Relaxed structures: amorphous Al42La36Hf11Ti11 oxide

A learned potential made each cell by melting and quenching, and DFT then relaxed it at 0 K.

A cell of the glass, with its volume free (Al16Hf4La14O61Ti4), relaxed in r2SCAN+rVV10:
99
Lattice="11.1375 0 0 0 11.1375 0 0 0 11.1375" pbc="T T T"
O 9.02 5.751 0.049
Hf 8.256 7.666 0.151
O 5.104 1.162 0.3
O 2.598 10.722 0.41
La 6.17 5.126 0.453
O 6.907 9.3 0.511
O 1.728 2.276 0.682
O 1.517 7.953 0.92
O 1.275 5.214 0.985
Ti 3.054 9.224 1.19
O 10.256 3.447 1.326
O 4.142 5.52 1.254
O 9.452 8.887 1.403
Al 1.791 0.737 1.618
O 0.173 11.003 1.554
Al 4.909 0.341 1.824
O 8.733 0.988 1.84
O 7.339 6.828 1.861
Al 1.368 6.602 2.034
O 4.612 9.73 2.095
Hf 0.958 3.534 2.159
O 6.93 3.561 2.313
Hf 0.08 9.096 2.347
O 3.433 0.957 2.492
La 9.215 5.316 2.474
Al 7.442 1.826 2.679
O 6.284 0.531 2.823
O 2.06 9.521 2.85
Al 3.789 5.316 2.948
O 11.067 7.064 2.933
La 6.815 9.082 2.959
O 1.258 1.744 3.204
O 2.832 3.84 3.203
O 2.542 6.482 3.311
La 10.163 1.039 3.656
Al 3.227 2.193 3.697
O 11.061 4.371 3.741
O 5.254 5.336 3.93
O 10.652 9.821 4.099
O 8.2 2.405 4.219
O 5.002 2.69 4.159
Ti 6.437 4.027 4.168
O 8.493 7.935 4.444
O 8.039 5.119 4.597
La 3.268 9.897 4.839
O 8.118 10.596 4.758
O 5.336 8.756 4.874
La 0.887 6.163 5.11
Al 9.299 9.331 5.074
O 3.188 1.406 5.282
Al 8.326 6.605 5.545
O 2.111 8.053 5.884
Ti 4.945 2.272 5.997
O 10.568 1.647 6.07
O 6.373 3.549 6.088
O 5.571 0.535 6.154
La 9.217 3.604 6.16
Al 7.227 11.042 6.189
O 9.884 6.377 6.321
Al 5.931 8.205 6.449
O 0.594 4.3 6.637
O 6.961 6.786 6.578
O 9.646 9.515 6.766
O 1.106 10.899 6.793
La 1.695 2.161 6.885
O 3.872 3.281 7.069
O 6.56 9.7 7.16
O 8.232 0.907 7.251
O 3.576 9.938 7.339
Al 2.962 7.809 7.403
Hf 10.295 0.147 7.471
O 4.683 7.521 7.483
La 5.235 5.225 7.641
O 2.679 5.992 7.731
Al 5.117 10.695 7.828
Al 1.314 4.962 8.081
La 10.575 7.91 8.371
Ti 1.884 10.327 8.373
O 8.488 3.588 8.49
O 5.213 1.211 8.628
Al 8.323 1.872 8.747
O 2.366 0.846 8.829
O 1.975 8.379 8.773
O 0.077 10.229 8.996
O 10.031 1.445 9.094
O 1.604 3.582 9.092
O 0.32 5.884 9.198
O 5.465 10.047 9.522
O 4.602 4.665 9.797
O 9.137 8.712 9.838
Al 5.962 0.525 10.079
O 7.607 1.06 10.104
La 3.413 2.441 10.106
La 10.389 3.993 10.229
O 6.523 7.105 10.231
La 2.761 6.334 10.41
Al 5.671 8.642 10.536
O 4.048 8.171 11.062
La 9.452 10.907 11.076

A cell of the glass, with its volume free (Al16Hf4La14O61Ti4), relaxed in r2SCAN+rVV10:
99
Lattice="11.0726 0 0 0 11.0726 0 0 0 11.0726" pbc="T T T"
O 8.464 2.89 0.092
O 7.202 5.606 0.166
La 5.251 7.101 0.216
O 0.926 1.255 0.578
O 9.967 6.419 0.763
La 1.137 8.134 0.893
O 7.503 8.128 0.883
O 3.706 9.074 0.924
Ti 10.282 0.011 1.045
O 8.455 11.039 1.224
Al 5.359 0.326 1.283
O 3.685 0.943 1.268
O 0.649 4.118 1.299
O 2.772 6.392 1.376
Al 8.236 6.449 1.399
O 5.892 1.98 1.568
O 3.919 3.976 1.726
Ti 0.795 2.466 2.105
O 10.63 9.703 2.122
La 8.119 2.384 2.257
Al 4.072 2.354 2.373
O 8.681 4.731 2.364
O 10.378 1.348 2.504
Hf 10.571 5.279 2.589
O 5.452 10.342 2.722
O 4.872 7.44 2.75
Ti 4.039 9.031 2.801
O 2.323 2.134 3.001
Hf 3.822 5.621 2.968
O 0.412 7.001 2.975
O 2.191 8.971 3.036
O 8.297 7.086 3.075
La 7.929 9.281 3.075
O 5.675 4.996 3.644
O 0.213 3.471 3.672
O 4.864 2.253 3.993
Al 1.553 7.662 4.084
O 7.665 0.424 4.236
La 11.025 10.517 4.339
O 2.758 6.497 4.457
O 8.421 3.14 4.673
O 10.093 5.262 4.74
Al 5.134 3.783 4.816
La 7.699 5.712 4.787
O 3.46 4.317 4.911
Al 10.143 3.337 4.993
O 4.12 9.399 4.965
O 9.44 9.159 5.104
La 5.38 0.301 5.217
Al 8.448 1.499 5.332
O 1.928 0.14 5.363
O 10.212 1.483 5.422
La 2.019 2.393 5.436
O 1.258 8.614 5.491
Al 2.612 9.691 5.846
O 7.277 7.734 5.934
Al 2.885 5.561 6.137
O 6.167 4.143 6.164
Al 10.704 5.485 6.382
O 3.965 1.722 6.626
O 10.896 3.715 6.585
O 1.208 6.081 6.595
O 7.359 1.662 6.717
Hf 8.998 8.383 6.981
O 3.539 6.88 7.09
O 9.404 6.29 7.15
O 6.093 10.381 7.247
La 5.455 8.136 7.328
O 2.946 4.183 7.434
Al 6.688 3.17 7.495
O 2.589 9.478 7.589
O 8.894 10.327 7.713
Al 7.448 0.24 7.781
Hf 1.706 7.688 7.847
O 1.555 1.959 7.903
O 10.929 8.541 7.86
Ti 3.509 2.645 8.15
Al 0.195 3.067 8.237
La 0.391 10.85 8.516
O 5.348 2.855 8.57
O 7.927 3.707 8.636
O 7.901 7.881 8.736
O 10.163 1.849 8.846
O 0.115 4.514 9.206
O 7.551 0.936 9.362
O 4.809 8.493 9.519
Al 8.638 2.292 9.561
La 9.123 5.722 9.552
O 1.683 7.216 9.779
O 2.636 10.748 10.032
O 3.101 2.573 10.095
O 4.484 5.287 10.217
La 7.87 9.688 10.27
Al 4.094 9.825 10.38
O 10.437 10.17 10.516
La 2.225 4.903 10.576
La 5.868 3.591 10.735
O 5.607 10.636 10.844
Al 2.566 1.136 10.982

A cell of the glass, with its volume free (Al16Hf4La14O63Ti5), relaxed in r2SCAN+rVV10:
102
Lattice="11.0763 0 0 0 11.0763 0 0 0 11.0763" pbc="T T T"
Hf 4.202 4.766 0.019
O 10.27 0.265 0.058
Ti 9.849 1.998 0.08
O 0.215 5.991 0.17
O 5.573 1.285 0.311
Ti 6.394 9.128 0.282
O 2.393 4.086 0.523
La 1.225 10.071 0.615
O 2.577 1.264 0.684
O 0.181 3.018 0.792
O 8.04 5.623 0.752
La 7.19 3.497 1.366
O 7.779 8.609 1.603
O 2.495 7.193 1.739
O 5.117 9.018 1.699
Ti 1.842 2.562 1.764
O 5.025 4.551 1.822
Al 8.364 6.953 1.822
O 9.072 2.036 1.854
Hf 0.828 6.157 2.135
La 8.99 10.661 2.131
La 4.478 0.598 2.217
O 10.758 9.114 2.218
Al 3.542 8.441 2.336
O 2.763 10.009 2.351
O 0.88 1.255 2.813
O 9.854 6.617 2.76
O 3.285 2.695 2.944
O 0.941 4.361 2.911
O 6.869 11.035 3.208
O 5.948 2.4 3.28
Al 4.691 3.678 3.321
O 7.371 6.749 3.321
O 8.258 4.256 3.681
La 10.305 2.991 3.792
Al 10.488 8.302 3.871
La 6.51 8.776 3.854
O 0.904 7.127 3.998
O 3.773 8.135 4.086
Al 0.848 0.209 4.266
Al 8.615 5.956 4.273
O 9.069 9.396 4.369
Al 6.503 1.087 4.552
O 0.851 9.548 4.593
O 10.245 0.756 4.717
O 5.3 4.581 4.692
Al 2.079 8.283 4.662
Al 6.966 4.054 4.996
O 4.897 0.457 5.062
O 9.612 7.046 5.278
O 1.893 0.873 5.494
O 7.202 2.406 5.562
Al 9.29 10.642 5.66
O 7.811 5.361 5.891
O 7.537 0.032 5.961
O 6.469 7.862 5.996
Al 3.534 0.839 6.112
O 10.554 3.765 6.088
La 4.37 6.42 6.108
O 2.541 4.851 6.232
O 2.199 7.693 6.299
La 0.538 5.895 6.365
Hf 8.233 7.24 7.008
O 10.415 10.34 7.017
Al 7.42 1.544 7.203
O 3.687 2.203 7.175
La 0.372 1.685 7.368
La 5.766 9.781 7.388
O 3.559 10.657 7.372
Al 3.203 3.844 7.502
O 9.124 1.569 7.622
O 4.649 4.854 7.765
O 10.124 7.525 7.857
La 1.641 9.354 7.92
O 6.9 3.117 7.966
La 9.022 3.977 7.972
O 4.331 7.954 8.057
O 7.764 8.875 8.052
O 7.776 5.981 8.521
O 6.581 0.636 8.552
O 1.93 3.512 8.695
Al 5.716 3.988 8.818
O 10.997 5.408 8.796
O 1.345 0.369 8.989
La 9.368 10.015 9.095
La 3.585 1.044 9.481
O 10.488 2.879 9.543
Ti 10.483 7.059 9.738
O 4.418 3.22 9.781
Ti 4.207 8.056 9.813
O 0.196 8.704 9.888
O 5.279 9.783 10.013
O 2.802 9.178 10.084
Hf 0.812 4.2 10.207
Al 6.874 0.919 10.285
O 6.215 4.846 10.286
Al 7.396 6.274 10.258
O 3.559 6.404 10.273
O 8.874 7.496 10.37
O 8.07 2.232 10.513
O 6.114 7.494 10.588
O 7.653 10.526 10.936

A cell of the glass, with its volume free (Al16Hf5La14O63Ti4), relaxed in r2SCAN+rVV10:
102
Lattice="11.1013 0 0 0 11.1013 0 0 0 11.1013" pbc="T T T"
La 2.143 6.775 0.019
O 1.907 10.714 0.138
O 7.863 2.833 0.231
O 3.023 2.054 0.304
O 9.27 0.202 0.361
Al 6.904 4.269 0.581
Al 4.335 2.963 0.898
O 4.239 6.699 1.031
La 5.881 8.403 1.005
Hf 3.572 0.185 1.14
O 8.138 7.306 1.073
Hf 9.537 2.064 1.229
O 5.309 1.51 1.273
La 11.085 9.574 1.343
O 0.389 2.012 1.441
O 1.241 4.836 1.437
O 6.957 10.386 1.519
Al 10.627 5.144 1.601
O 6.907 4.846 2.224
O 4.067 9.655 2.262
O 9.733 3.821 2.429
O 4.05 3.587 2.491
O 1.573 8.239 2.571
O 10.211 6.473 2.666
O 8.201 1.554 2.818
Al 7.962 10.856 2.844
O 3.107 1.044 2.944
Hf 8.114 6.467 2.972
O 9.519 10.075 2.978
La 4.485 5.781 3.13
La 1.614 2.981 3.245
O 6.348 7.417 3.194
Al 2.985 8.885 3.378
La 5.812 2.304 3.557
O 10.714 1.846 4.249
O 3.794 7.688 4.331
Hf 9.29 3.33 4.379
O 2.478 5.01 4.481
La 0.634 6.813 4.472
O 7.501 10.245 4.483
Al 3.512 0.532 4.574
O 8.203 5.21 4.606
O 8.669 7.798 4.599
Al 9.284 9.624 4.726
O 2.601 10.129 4.658
O 5.227 0.489 4.919
O 10.849 4.534 4.961
O 10.988 9.172 4.984
La 5.878 8.579 5.179
O 7.444 2.795 5.296
O 5.037 4.194 5.301
O 2.924 1.905 5.469
Al 1.236 9.936 5.753
Al 10.536 1.199 5.878
Al 3.359 4.476 5.899
O 9.379 11.004 6.003
Ti 6.745 4.46 6.206
Ti 8.505 6.761 6.185
O 6.567 6.328 6.3
O 0.967 0.49 6.448
O 10.365 6.576 6.532
La 7.236 0.667 6.623
O 9.948 2.723 6.574
O 1.623 8.465 6.636
Al 10.414 4.613 6.706
Al 2.124 1.857 7.041
O 8.629 4.919 7.036
O 7.997 8.404 7.017
O 2.324 3.641 7.115
O 3.335 5.856 7.127
O 4.526 8.553 7.087
Ti 2.952 7.672 7.632
O 6.328 3.894 7.849
Al 1.876 5.068 8.207
O 0.155 4.473 8.266
O 5.925 10.91 8.323
La 10.877 8.296 8.49
O 1.477 6.791 8.621
O 2.146 1.421 8.741
O 8.257 1.389 8.739
O 2.706 9.702 8.676
Al 7.803 8.501 8.773
Hf 4.725 9.461 8.942
La 8.776 3.68 9.073
O 0.084 10.69 9.12
La 5.14 5.548 9.246
O 8.918 7.224 9.242
O 8.615 9.952 9.284
O 3.818 7.515 9.376
Al 1.799 10.948 9.468
Ti 9.618 0.388 9.619
O 6.294 8.238 9.586
O 2.752 4.785 9.738
O 10.216 2.178 10.218
O 7.352 5.369 10.375
La 1.25 3.065 10.498
La 6.728 0.613 10.678
Al 8.731 6.447 10.779
O 0.195 8.088 10.801
O 4.744 10.34 10.798
O 5.312 3.949 11.003
O 9.937 5.196 11.094

A cell of the glass, with its volume free (Al17Hf4La13O61Ti4), relaxed in r2SCAN+rVV10:
99
Lattice="11.0995 0 0 0 11.0995 0 0 0 11.0995" pbc="T T T"
Al 2.398 9.944 0.179
O 5.578 3.973 0.31
O 10.596 2.48 0.512
Ti 4.113 5.067 0.583
O 8.765 10.514 0.608
La 1.897 1.904 0.746
O 6.154 8.789 0.664
O 10.671 7.19 0.94
Ti 7.003 0.311 1.231
O 8.032 4.188 1.212
O 5.378 1.126 1.54
O 4.767 6.416 1.478
O 3.222 4.013 1.747
O 2.601 9.191 1.684
Al 5.779 7.753 2.049
O 7.894 1.725 2.079
Hf 9.556 3.153 2.077
La 9.165 8.786 2.055
Al 11.056 6.13 2.274
O 0.055 4.377 2.452
O 7.419 7.223 2.463
La 6.055 3.34 2.654
O 2.267 0.883 2.825
O 7.161 10.423 2.809
O 1.527 6.675 2.868
Al 1.722 8.427 2.957
La 4.313 10.85 3.195
O 0.133 9.127 3.32
O 9.808 6.655 3.375
O 4.985 8.482 3.429
O 9.945 1.737 3.547
O 8.581 4.164 3.747
Ti 7.959 6.008 3.763
La 2.157 4.507 3.941
Hf 8.094 0.77 3.992
O 6.168 5.402 3.983
O 6.248 1.584 4.263
La 0.56 0.257 4.357
O 2.507 8.876 4.476
O 9.261 10.303 4.665
O 4.196 3.455 4.774
Al 3.971 7.935 4.755
O 3.724 6.203 5.069
O 1.019 2.592 5.282
Al 5.096 4.964 5.34
O 8.26 6.933 5.253
La 10.631 7.703 5.311
O 0.482 5.491 5.42
O 4.385 0.432 5.545
La 9.881 3.424 5.578
Al 5.242 2.19 5.684
O 8.568 1.476 5.901
O 6.393 3.58 6.003
O 4.69 8.637 6.252
O 6.966 10.218 6.502
Al 5.194 10.361 6.615
Hf 8.984 10.772 6.7
O 11.037 11.071 6.763
O 5.389 5.679 6.993
La 6.965 7.746 6.974
La 2.325 2.035 7.147
Al 0.907 5.368 7.117
O 9.275 8.681 7.108
O 4.578 2.276 7.375
Al 6.573 4.433 7.502
O 8 5.436 7.499
O 10.609 4.437 7.637
O 2.319 4.473 7.706
O 1.236 6.982 7.678
La 3.651 6.993 7.947
O 2.158 11.054 8.241
O 4.895 10.663 8.298
Al 9.342 5.224 8.537
O 9.219 0.072 8.735
Al 9.523 8.36 8.811
O 5.531 7.779 8.916
O 0.344 2.021 9.032
Hf 0.274 11.086 8.977
O 6.547 3.705 9.078
O 9.87 6.725 9.147
Al 3.464 10.317 9.147
Al 2.32 4.302 9.465
O 10.893 9.151 9.457
La 5.169 1.816 9.609
O 7.969 8.854 9.552
O 9.081 4.055 9.826
O 2.731 8.845 9.852
O 3.072 2.851 9.985
Al 10.66 3.259 10.02
Al 8.246 10.572 10.048
O 3.209 5.701 10.112
O 0.757 4.571 10.181
La 0.889 7.14 10.207
Al 6.561 7.948 10.294
O 6.887 0.481 10.417
O 7.174 6.288 10.524
Ti 7.314 4.549 10.647
O 3.578 0.065 10.732
O 0.991 10.971 10.948

A cell of the glass, with its volume free (Al16Hf4La14O61Ti4), relaxed in r2SCAN+rVV10:
99
Lattice="11.0139 0 0 0 11.0139 0 0 0 11.0139" pbc="T T T"
Al 2.404 5.082 0.056
O 9.278 5.751 0.112
O 8.481 0.396 0.168
O 6.417 9.552 0.421
Al 5.067 10.668 0.487
O 3.394 8.299 0.737
Al 1.741 8.934 0.726
O 0.85 7.446 0.892
O 7.54 4.02 0.999
La 10.045 3.755 1.154
La 2.094 1.402 1.276
La 5.26 3.807 1.299
Hf 8.174 9.557 1.312
O 2.97 5.25 1.698
O 0.985 10.201 1.675
O 9.301 7.989 1.931
O 4.007 10.773 1.899
O 3.816 2.417 2.289
Al 10.872 7.365 2.325
La 7.999 6.041 2.432
O 1.043 3.35 2.571
La 4.51 7.5 2.637
O 6.899 8.123 2.683
O 5.708 5.558 2.774
O 10.856 5.682 2.826
O 9.569 2.483 3.142
O 7.932 10.479 3.149
Hf 1.892 5.031 3.441
O 1.132 0.959 3.47
Al 0.64 10.242 3.469
O 0.301 8.468 3.583
O 2.471 6.947 3.683
Al 3.822 10.592 3.66
Al 0.166 2.367 3.752
Al 4.175 2.562 3.975
O 5.915 2.891 3.981
O 5.026 9.461 4.115
La 7.818 1.571 4.249
O 2.292 9.819 4.241
Hf 6.996 9.116 4.447
O 3.374 4.039 4.527
O 8.049 5.367 4.627
O 3.809 1.012 4.69
Al 1.654 8.126 4.713
O 10.701 10.621 5.051
La 5.862 4.91 5.309
O 5.734 7.307 5.262
O 1.008 5.386 5.432
O 0.4 2.625 5.456
O 8.627 8.399 5.527
O 6.881 10.875 5.64
La 1.801 0.699 5.983
O 2.929 7.969 6.011
O 0.406 8.165 6.138
Al 10.047 9.372 6.12
La 9.387 6.141 6.198
O 8.772 2.264 6.447
Ti 4.637 7.768 6.647
Al 10.401 2.649 6.862
Ti 5.83 0.092 7.123
O 5.938 2.07 7.063
Ti 1.412 5.001 7.102
O 5.705 9.153 7.234
O 7.404 4.525 7.268
O 4.609 6.02 7.332
Al 1.79 8.202 7.39
Al 7.489 2.79 7.503
O 3.958 0.296 7.586
O 1.535 10.002 7.587
O 10.803 4.212 7.704
O 2.474 3.622 7.85
O 9.572 9.769 7.782
O 0.181 1.643 8.042
O 1.252 6.579 8.003
O 8.781 6.779 8.409
O 3.289 8.386 8.458
O 6.829 0.116 8.685
La 4.352 2.397 8.921
La 7.533 8.761 8.859
Ti 2.807 10.394 8.927
Al 4.65 5.843 9.08
O 7.785 2.561 9.245
Hf 1.126 2.961 9.405
O 2.34 1.096 9.555
La 10.449 10.878 9.624
O 5.349 4.383 9.72
La 7.662 5.006 9.66
O 5.608 7.239 9.675
La 10.672 7.043 9.928
O 3.26 6.242 10.056
Al 4.013 8.081 10.098
O 1.407 9.519 10.104
O 4.221 9.984 10.094
Al 7.258 1.125 10.165
O 0.766 4.762 10.414
O 9.178 8.972 10.499
O 2.852 3.359 10.646
O 5.631 1.294 10.921
O 0.098 2.064 10.866
